Relaxed structures: Pm-3m Ti3AlN(110) on R-3m BaGeF6(01-12)

3 cells of Ti3AlN(110) on 2 of BaGeF6(01-12), with [1-11] along [2-1-10]; the film is strained by +2.1% and −4.4% in the plane and +1.5% along its normal. The learned potential PET-MAD placed the film on the substrate, for up to three pairs of terminations. DFT then relaxed up to 6 Å on each side of the interface, with the rest of the substrate held and the rest of the film rigid, and the same atoms of each slab alone.

The interface (12 Al, 12 Ba, 72 F, 12 Ge, 12 N and 36 Ti atoms), relaxed in r2SCAN+rVV10:
156
Lattice="0 7.2708 0 -9.6243 0 0 0 0 44.8" pbc="T T F"
F -6.638 7.266 7.026
F -1.825 7.266 7.026
F -9.541 1.364 8.072
F -4.729 1.364 8.072
F -9.545 5.893 8.073
F -4.733 5.893 8.073
Ge -5.806 7.266 8.552
Ge -0.993 7.266 8.552
Ba -8.167 3.631 8.79
Ba -3.355 3.631 8.79
F -6.974 1.253 9.258
F -2.162 1.253 9.258
F -6.974 6.013 9.266
F -2.162 6.013 9.266
F -5.825 3.633 10.101
F -1.013 3.633 10.101
F -5.059 7.268 10.223
F -0.247 7.268 10.223
F -8.778 2.394 11.188
F -3.966 2.394 11.188
F -8.779 4.873 11.185
F -3.967 4.873 11.185
Ba -7.524 0 11.691
Ba -2.712 0 11.691
Ge -5.125 3.634 11.786
Ge -0.312 3.634 11.786
F -6.286 2.392 12.34
F -1.474 2.392 12.34
F -6.286 4.878 12.338
F -1.474 4.878 12.338
F -5.184 0 13.205
F -0.372 0 13.205
F -9.206 3.635 13.424
F -4.393 3.635 13.424
F -8.101 1.254 14.267
F -3.289 1.254 14.267
F -8.101 6.017 14.267
F -3.289 6.017 14.267
Ge -9.26 0 14.854
Ge -4.448 0 14.854
Ba -6.854 3.635 14.854
Ba -2.042 3.635 14.854
F -5.607 1.254 15.441
F -0.795 1.254 15.441
F -5.607 6.017 15.441
F -0.795 6.017 15.441
F -9.315 3.635 16.283
F -4.503 3.635 16.283
F -8.525 0 16.503
F -3.713 0 16.503
F -7.421 2.381 17.345
F -2.608 2.381 17.345
F -7.421 4.889 17.345
F -2.608 4.889 17.345
Ba -6.174 0 17.932
Ba -1.361 0 17.932
Ge -8.58 3.635 17.932
Ge -3.768 3.635 17.932
F -4.926 2.381 18.52
F -0.114 2.381 18.52
F -4.926 4.889 18.52
F -0.114 4.889 18.52
F -8.634 0 19.362
F -3.822 0 19.362
F -7.844 3.635 19.581
F -3.032 3.635 19.581
F -6.742 1.28 20.371
F -6.723 6.051 20.445
F -1.968 1.276 20.455
F -1.924 6.06 20.461
Ge -7.888 0.039 20.986
Ge -3.12 0.016 21.028
Ba -0.724 3.675 20.981
Ba -5.507 3.638 21.133
F -9.047 1.326 21.498
F -4.32 1.228 21.564
F -9.004 6.045 21.611
F -4.232 5.99 21.603
F -7.186 0.136 22.632
F -3.23 3.547 22.61
F -2.431 0.061 22.695
F -1.213 4.947 23.319
F -1.209 2.459 23.376
F -6.378 4.881 23.494
F -5.756 2.439 23.581
F -8.236 3.02 23.749
Ba -0.004 0.265 24.013
Ge -2.269 3.718 24.122
Ba -4.993 7.224 24.119
Ge -6.805 3.496 24.74
F -3.349 4.953 24.711
F -3.094 2.333 25.053
F -7.322 0.867 25.393
F -1.141 3.775 25.538
F -8.925 5.849 25.646
F -5.316 5.569 26.105
Ti -2.911 1.626 27.131
Ti -7.233 1.526 27.231
Ti -5.967 3.978 27.277
Ti -8.867 6.389 27.476
Ti -4.217 6.436 27.534
Ti -1.05 3.865 27.564
Al -0.135 1.539 28.611
N -3.328 0.45 28.747
N -6.615 2.796 28.748
Al -3.417 4.056 28.746
Ti -4.984 1.629 28.809
N -0.18 5.218 28.761
Ti -8.22 3.973 28.943
Al -6.591 6.464 28.892
Ti -1.761 6.48 28.873
Ti -2.557 1.753 30.125
Ti -5.767 4.057 30.229
Ti -7.336 1.604 30.269
Ti -8.991 6.448 30.291
Ti -4.164 6.585 30.329
Ti -0.982 4.14 30.357
N -8.2 0.411 31.725
Al -4.966 1.637 31.712
Ti -0.157 1.645 31.696
N -1.789 2.814 31.713
Al -8.178 4.029 31.729
Ti -3.374 4.067 31.742
N -4.982 5.256 31.714
Al -1.775 6.496 31.724
Ti -6.585 6.468 31.776
Ti -7.398 1.603 33.201
Ti -2.578 1.595 33.197
Ti -5.786 4.019 33.197
Ti -0.982 4.027 33.201
Ti -8.994 6.442 33.197
Ti -4.19 6.45 33.201
Ti -4.99 1.599 34.618
Ti -8.198 4.023 34.618
Ti -1.782 6.446 34.618
N -3.383 0.391 34.676
Al -0.175 1.602 34.671
N -6.591 2.814 34.676
Al -3.383 4.026 34.671
N -0.175 5.238 34.676
Al -6.591 6.449 34.671
Ti -2.583 1.546 36.208
Ti -7.397 1.652 36.206
Ti -5.791 3.97 36.208
Ti -0.981 4.076 36.206
Ti -8.999 6.393 36.208
Ti -4.189 6.5 36.206
N -8.19 0.386 37.517
Al -4.989 1.603 37.465
N -1.774 2.81 37.517
Al -8.197 4.027 37.465
N -4.982 5.233 37.517
Al -1.781 6.45 37.465
Ti -0.174 1.599 37.747
Ti -3.382 4.023 37.747
Ti -6.59 6.446 37.747

The strained slab of Pm-3m Ti3AlN(110) alone (12 Al, 12 N and 36 Ti atoms), relaxed in r2SCAN+rVV10:
60
Lattice="0 7.2708 0 -9.6243 0 0 0 0 24" pbc="T T F"
Ti -2.708 1.538 6.776
Ti -9.162 6.353 6.756
Ti -1.009 3.92 6.949
Ti -5.825 3.994 6.87
Ti -4.134 6.394 6.885
Ti -7.482 1.43 6.996
Al -6.606 6.405 8.136
N -3.398 0.41 8.228
Al -0.228 1.587 8.176
N -6.627 2.791 8.18
Al -3.409 4.018 8.172
N -0.194 5.235 8.223
Ti -8.239 3.986 8.347
Ti -5.026 1.589 8.354
Ti -1.808 6.444 8.358
Ti -8.986 6.546 9.621
Ti -2.58 1.682 9.661
Ti -5.803 4.076 9.661
Ti -4.182 6.516 9.739
Ti -7.395 1.676 9.763
Ti -0.992 4.126 9.768
N -8.217 0.417 11.165
Al -4.992 1.645 11.168
Ti -0.179 1.664 11.189
N -1.799 2.851 11.173
Al -8.203 4.073 11.167
Ti -3.394 4.08 11.194
N -5.008 5.271 11.161
Ti -6.595 6.503 11.184
Al -1.782 6.501 11.173
Ti -2.594 1.633 12.647
Ti -5.802 4.057 12.647
Ti -9.01 6.481 12.647
Ti -7.414 1.641 12.651
Ti -0.998 4.065 12.651
Ti -4.206 6.489 12.651
N -3.399 0.429 14.126
Ti -5.007 1.637 14.069
Al -0.192 1.64 14.121
N -6.608 2.853 14.126
Ti -8.215 4.061 14.069
Al -3.4 4.064 14.121
N -0.191 5.276 14.126
Al -6.608 6.487 14.121
Ti -1.799 6.485 14.069
Ti -2.599 1.584 15.658
Ti -7.413 1.691 15.656
Ti -5.807 4.008 15.658
Ti -0.997 4.114 15.656
Ti -9.015 6.431 15.658
Ti -4.205 6.538 15.656
Al -5.006 1.641 16.915
Al -8.214 4.065 16.915
Al -1.798 6.488 16.915
N -8.206 0.424 16.967
N -1.79 2.848 16.967
N -4.998 5.272 16.967
Ti -0.191 1.637 17.197
Ti -3.399 4.061 17.197
Ti -6.607 6.485 17.197

The interface (12 Al, 12 Ba, 72 F, 12 Ge, 12 N and 36 Ti atoms), relaxed in r2SCAN+rVV10:
156
Lattice="0 7.2708 0 -9.6243 0 0 0 0 44.8" pbc="T T F"
F -6.638 7.266 6.959
F -1.825 7.266 6.959
F -9.541 1.364 8.005
F -4.729 1.364 8.005
F -9.545 5.893 8.006
F -4.733 5.893 8.006
Ge -5.806 7.266 8.485
Ge -0.993 7.266 8.485
Ba -8.167 3.631 8.723
Ba -3.355 3.631 8.723
F -6.974 1.253 9.191
F -2.162 1.253 9.191
F -6.974 6.013 9.199
F -2.162 6.013 9.199
F -5.825 3.633 10.034
F -1.013 3.633 10.034
F -5.059 7.268 10.156
F -0.247 7.268 10.156
F -8.778 2.394 11.121
F -3.966 2.394 11.121
F -8.779 4.873 11.118
F -3.967 4.873 11.118
Ba -7.524 0 11.624
Ba -2.712 0 11.624
Ge -5.125 3.634 11.719
Ge -0.312 3.634 11.719
F -6.286 2.392 12.273
F -1.474 2.392 12.273
F -6.286 4.878 12.271
F -1.474 4.878 12.271
F -5.184 0 13.138
F -0.372 0 13.138
F -9.206 3.635 13.357
F -4.393 3.635 13.357
F -8.101 1.254 14.2
F -3.289 1.254 14.2
F -8.101 6.017 14.2
F -3.289 6.017 14.2
Ge -9.26 0 14.787
Ge -4.448 0 14.787
Ba -6.854 3.635 14.787
Ba -2.042 3.635 14.787
F -5.607 1.254 15.374
F -0.795 1.254 15.374
F -5.607 6.017 15.374
F -0.795 6.017 15.374
F -9.315 3.635 16.216
F -4.503 3.635 16.216
F -8.525 0 16.436
F -3.713 0 16.436
F -7.421 2.381 17.278
F -2.608 2.381 17.278
F -7.421 4.889 17.278
F -2.608 4.889 17.278
Ba -6.174 0 17.865
Ba -1.361 0 17.865
Ge -8.58 3.635 17.865
Ge -3.768 3.635 17.865
F -4.926 2.381 18.453
F -0.114 2.381 18.453
F -4.926 4.889 18.453
F -0.114 4.889 18.453
F -8.634 0 19.295
F -3.822 0 19.295
F -7.844 3.635 19.514
F -3.032 3.635 19.514
F -1.892 6.033 20.335
F -6.758 1.225 20.395
F -1.95 1.251 20.375
F -6.739 6.007 20.37
Ba -5.474 3.572 20.924
Ge -3.076 7.238 20.934
Ba -0.676 3.593 20.952
Ge -7.917 7.236 20.956
F -4.298 1.155 21.508
F -4.16 5.921 21.498
F -9.081 5.987 21.488
F -9.041 1.225 21.567
F -2.379 0.01 22.609
F -3.235 3.344 22.582
F -8.011 3.758 22.573
F -7.205 7.18 22.626
F -1.328 4.856 23.201
F -5.815 4.758 23.263
F -6.159 2.274 23.417
F -1.105 2.343 23.413
Ba -4.836 7.187 23.946
Ge -2.288 3.548 24.104
Ge -7.056 3.693 24.08
Ba -0.074 7.14 24.109
F -3.389 4.775 24.739
F -7.724 5.263 24.747
F -3.145 2.128 24.93
F -8.302 2.657 24.887
F -1.088 3.883 25.417
F -6.024 3.659 25.537
Ti -9.456 3.012 26.849
Ti -2.877 0.817 26.871
Ti -6.335 5.357 26.887
N -2.144 6.607 27.911
Al -5.332 0.451 28.021
Ti -0.504 0.495 28.009
N -8.56 1.761 27.985
N -5.343 4.193 28.037
Ti -3.735 5.417 28.018
Ti -6.891 2.876 28.117
Al -8.573 5.262 28.179
Al -2.077 2.918 28.288
Ti -7.764 0.444 29.322
Ti -4.492 2.955 29.385
Ti -1.366 5.363 29.371
Ti -2.935 0.524 29.586
Ti -6.169 5.33 29.631
Ti -9.328 2.913 29.658
Al -0.564 0.586 30.939
Al -3.771 5.449 30.949
Ti -5.418 0.625 30.952
N -3.813 1.831 30.966
Al -6.977 3.015 30.972
N -0.607 4.275 30.964
Ti -8.609 5.454 31.024
N -7.023 6.694 30.958
Ti -2.182 3.026 31.059
Ti -7.817 0.664 32.449
Ti -3.005 0.664 32.449
Ti -9.421 3.088 32.449
Ti -4.609 3.087 32.449
Ti -6.213 5.511 32.449
Ti -1.401 5.511 32.449
Al -5.374 0.615 33.913
Ti -0.592 0.617 33.88
N -8.634 1.858 33.92
Ti -7.008 3.041 33.88
Al -2.166 3.039 33.913
N -5.426 4.281 33.92
Al -8.582 5.462 33.913
Ti -3.8 5.465 33.88
N -2.217 6.705 33.92
Ti -7.754 0.535 35.278
Ti -4.546 2.958 35.278
Ti -1.338 5.382 35.278
Ti -2.95 0.514 35.536
Ti -9.366 2.937 35.536
Ti -6.158 5.361 35.536
Al -0.53 0.499 36.708
Al -6.946 2.923 36.708
Al -3.738 5.347 36.708
Ti -5.336 0.546 36.822
Ti -2.128 2.969 36.822
Ti -8.544 5.393 36.822
N -3.763 1.794 36.926
N -0.555 4.218 36.926
N -6.971 6.642 36.926
Ti -7.844 0.702 37.963
Ti -4.636 3.126 37.963
Ti -1.428 5.549 37.963

The strained slab of Pm-3m Ti3AlN(110) alone (12 Al, 12 N and 36 Ti atoms), relaxed in r2SCAN+rVV10:
60
Lattice="0 7.2708 0 -9.6243 0 0 0 0 25.6" pbc="T T F"
Ti -2.9 0.524 7.263
Ti -9.316 2.948 7.263
Ti -6.107 5.371 7.262
N -8.45 1.613 8.293
N -5.242 4.037 8.294
N -2.034 6.46 8.293
Ti -0.397 0.371 8.445
Ti -6.813 2.794 8.444
Ti -3.605 5.217 8.444
Al -5.208 0.323 8.509
Al -2 2.747 8.509
Al -8.416 5.171 8.509
Ti -7.635 0.37 9.709
Ti -4.427 2.793 9.709
Ti -1.219 5.217 9.709
Ti -2.818 0.366 9.966
Ti -9.234 2.79 9.966
Ti -6.026 5.213 9.966
Al -0.451 0.459 11.303
N -3.699 1.709 11.31
Al -6.867 2.883 11.303
N -0.491 4.132 11.31
Al -3.659 5.306 11.303
N -6.907 6.556 11.31
Ti -5.293 0.484 11.358
Ti -2.085 2.907 11.358
Ti -8.501 5.331 11.358
Ti -7.707 0.533 12.8
Ti -2.894 0.533 12.8
Ti -9.31 2.957 12.8
Ti -4.499 2.956 12.8
Ti -6.102 5.38 12.8
Ti -1.291 5.38 12.8
Ti -0.481 0.487 14.231
Ti -6.897 2.91 14.231
Ti -3.689 5.334 14.231
Al -5.263 0.484 14.264
N -8.523 1.727 14.271
Al -2.055 2.908 14.264
N -5.315 4.15 14.271
Al -8.472 5.331 14.264
N -2.107 6.574 14.271
Ti -7.643 0.404 15.63
Ti -4.435 2.828 15.63
Ti -1.227 5.251 15.63
Ti -2.839 0.383 15.887
Ti -9.256 2.806 15.887
Ti -6.048 5.23 15.887
Al -0.419 0.369 17.059
Al -6.835 2.792 17.059
Al -3.627 5.216 17.059
Ti -5.225 0.415 17.173
Ti -2.017 2.838 17.173
Ti -8.433 5.262 17.173
N -3.653 1.663 17.278
N -0.445 4.087 17.278
N -6.861 6.511 17.278
Ti -7.733 0.571 18.315
Ti -4.525 2.995 18.315
Ti -1.317 5.418 18.315

The interface (12 Al, 12 Ba, 72 F, 12 Ge, 12 N and 36 Ti atoms), relaxed in r2SCAN+rVV10:
156
Lattice="0 7.2708 0 -9.6243 0 0 0 0 44.8" pbc="T T F"
F -6.638 7.266 6.974
F -1.825 7.266 6.974
F -9.541 1.364 8.02
F -4.729 1.364 8.02
F -9.545 5.893 8.021
F -4.733 5.893 8.021
Ge -5.806 7.266 8.5
Ge -0.993 7.266 8.5
Ba -8.167 3.631 8.739
Ba -3.355 3.631 8.739
F -6.974 1.253 9.206
F -2.162 1.253 9.206
F -6.974 6.013 9.214
F -2.162 6.013 9.214
F -5.825 3.633 10.049
F -1.013 3.633 10.049
F -5.059 7.268 10.171
F -0.247 7.268 10.171
F -8.778 2.394 11.136
F -3.966 2.394 11.136
F -8.779 4.873 11.133
F -3.967 4.873 11.133
Ba -7.524 0 11.639
Ba -2.712 0 11.639
Ge -5.125 3.634 11.734
Ge -0.312 3.634 11.734
F -6.286 2.392 12.288
F -1.474 2.392 12.288
F -6.286 4.878 12.286
F -1.474 4.878 12.286
F -5.184 0 13.153
F -0.372 0 13.153
F -9.206 3.635 13.373
F -4.393 3.635 13.373
F -8.101 1.254 14.215
F -3.289 1.254 14.215
F -8.101 6.017 14.215
F -3.289 6.017 14.215
Ge -9.26 0 14.802
Ge -4.448 0 14.802
Ba -6.854 3.635 14.802
Ba -2.042 3.635 14.802
F -5.607 1.254 15.389
F -0.795 1.254 15.389
F -5.607 6.017 15.389
F -0.795 6.017 15.389
F -9.315 3.635 16.232
F -4.503 3.635 16.232
F -8.525 0 16.451
F -3.713 0 16.451
F -7.421 2.381 17.293
F -2.608 2.381 17.293
F -7.421 4.889 17.293
F -2.608 4.889 17.293
Ba -6.174 0 17.881
Ba -1.361 0 17.881
Ge -8.58 3.635 17.881
Ge -3.768 3.635 17.881
F -4.926 2.381 18.468
F -0.114 2.381 18.468
F -4.926 4.889 18.468
F -0.114 4.889 18.468
F -8.634 0 19.31
F -3.822 0 19.31
F -7.844 3.635 19.529
F -3.032 3.635 19.529
F -6.839 1.331 20.405
F -2.009 1.312 20.379
F -6.694 6.116 20.431
F -1.895 6.098 20.432
Ba -0.661 3.635 20.945
Ge -7.933 0.032 20.976
Ge -3.118 0.035 20.964
Ba -5.53 3.662 21.009
F -9.213 1.17 21.505
F -4.367 1.223 21.501
F -8.961 5.957 21.572
F -4.202 6.006 21.561
F -3.125 3.502 22.23
F -2.442 0.142 22.649
F -8.053 3.338 22.628
F -7.262 0.172 22.666
F -1.37 4.994 23.199
F -6.282 5.007 23.301
F -1.13 2.526 23.441
F -5.954 2.554 23.663
Ge -2.461 3.701 23.889
Ba -4.9 0.095 24.005
Ba -0.143 7.266 24.036
Ge -7.238 3.73 24.188
F -3.656 4.945 24.31
F -3.396 2.337 24.51
F -8.494 4.913 24.591
F -8.027 2.322 25.112
F -1.582 3.969 25.442
F -6.29 4.167 25.679
Ti -8.111 1.649 27.304
Ti -1.637 4.122 27.422
N -6.485 0.502 27.593
Ti -4.829 6.63 27.562
Al -3.301 1.68 27.713
N -0.056 2.889 27.674
Al -6.456 4.133 27.697
N -3.253 5.327 27.7
Al -0.018 6.54 27.683
Ti -0.865 1.642 28.983
Ti -5.74 1.799 28.968
Ti -8.801 4.085 28.998
Ti -4.088 4.103 29.012
Ti -7.266 6.502 28.974
Ti -2.416 6.577 29.005
N -1.655 0.485 30.524
Al -8.077 1.696 30.504
Ti -3.279 1.679 30.546
N -4.878 2.904 30.512
Al -1.652 4.102 30.514
N -8.072 5.323 30.501
Al -4.877 6.549 30.488
Ti -0.058 6.526 30.525
Ti -6.461 4.137 30.61
Ti -5.673 1.691 31.999
Ti -0.848 1.694 31.993
Ti -8.89 4.13 32.008
Ti -4.047 4.09 32.009
Ti -2.468 6.521 31.989
Ti -7.303 6.571 31.982
N -6.475 0.477 33.471
Ti -8.08 1.688 33.466
Al -3.266 1.691 33.457
N -0.058 2.901 33.471
Al -6.474 4.114 33.457
Ti -1.664 4.111 33.466
N -3.266 5.324 33.471
Ti -4.872 6.535 33.466
Al -0.058 6.538 33.457
Ti -5.676 1.689 34.936
Ti -0.855 1.691 34.936
Ti -8.884 4.112 34.936
Ti -4.063 4.115 34.936
Ti -7.271 6.538 34.936
Ti -2.468 6.536 34.936
N -1.662 0.482 36.375
Ti -3.265 1.694 36.373
N -4.87 2.905 36.375
Ti -6.473 4.118 36.373
N -8.078 5.329 36.375
Ti -0.057 6.541 36.373
Al -8.076 1.694 36.479
Al -1.66 4.117 36.479
Al -4.868 6.541 36.479
Ti -5.62 1.729 37.821
Ti -0.904 1.653 37.826
Ti -4.112 4.076 37.826
Ti -8.829 4.153 37.821
Ti -7.321 6.5 37.826
Ti -2.412 6.576 37.821

The strained slab of Pm-3m Ti3AlN(110) alone (12 Al, 12 N and 36 Ti atoms), relaxed in r2SCAN+rVV10:
60
Lattice="0 7.2708 0 -9.6243 0 0 0 0 24" pbc="T T F"
Ti -8.14 1.715 6.795
Ti -1.723 4.139 6.795
Ti -4.931 6.562 6.795
N -6.534 0.503 6.989
N -0.118 2.926 6.989
N -3.326 5.35 6.988
Al -3.327 1.716 7.1
Al -6.535 4.139 7.1
Al -0.119 6.563 7.1
Ti -5.728 1.749 8.349
Ti -8.936 4.173 8.349
Ti -2.52 6.596 8.349
Ti -0.927 1.682 8.35
Ti -4.135 4.105 8.35
Ti -7.343 6.529 8.35
Al -8.14 1.715 9.842
Al -1.724 4.139 9.842
Al -4.932 6.562 9.842
N -1.724 0.504 9.873
Ti -3.328 1.714 9.934
N -4.932 2.927 9.873
Ti -6.536 4.138 9.934
N -8.14 5.351 9.873
Ti -0.12 6.562 9.934
Ti -5.743 1.71 11.351
Ti -0.914 1.718 11.355
Ti -8.951 4.134 11.351
Ti -4.122 4.141 11.355
Ti -7.33 6.565 11.355
Ti -2.535 6.557 11.351
N -6.536 0.506 12.83
Ti -8.141 1.716 12.825
Al -3.327 1.719 12.816
N -0.12 2.929 12.83
Al -6.535 4.143 12.816
Ti -1.725 4.14 12.825
N -3.328 5.353 12.83
Ti -4.933 6.564 12.825
Al -0.119 6.566 12.816
Ti -5.738 1.717 14.295
Ti -0.916 1.72 14.295
Ti -8.946 4.141 14.295
Ti -4.125 4.143 14.295
Ti -7.333 6.567 14.295
Ti -2.53 6.565 14.295
N -1.723 0.51 15.734
Ti -3.326 1.723 15.732
N -4.931 2.934 15.734
Ti -6.534 4.146 15.732
N -8.139 5.358 15.734
Ti -0.118 6.57 15.732
Al -8.138 1.722 15.838
Al -1.721 4.146 15.838
Al -4.929 6.569 15.838
Ti -0.966 1.681 17.185
Ti -5.682 1.758 17.179
Ti -4.174 4.105 17.185
Ti -8.89 4.181 17.179
Ti -7.382 6.529 17.185
Ti -2.474 6.605 17.179
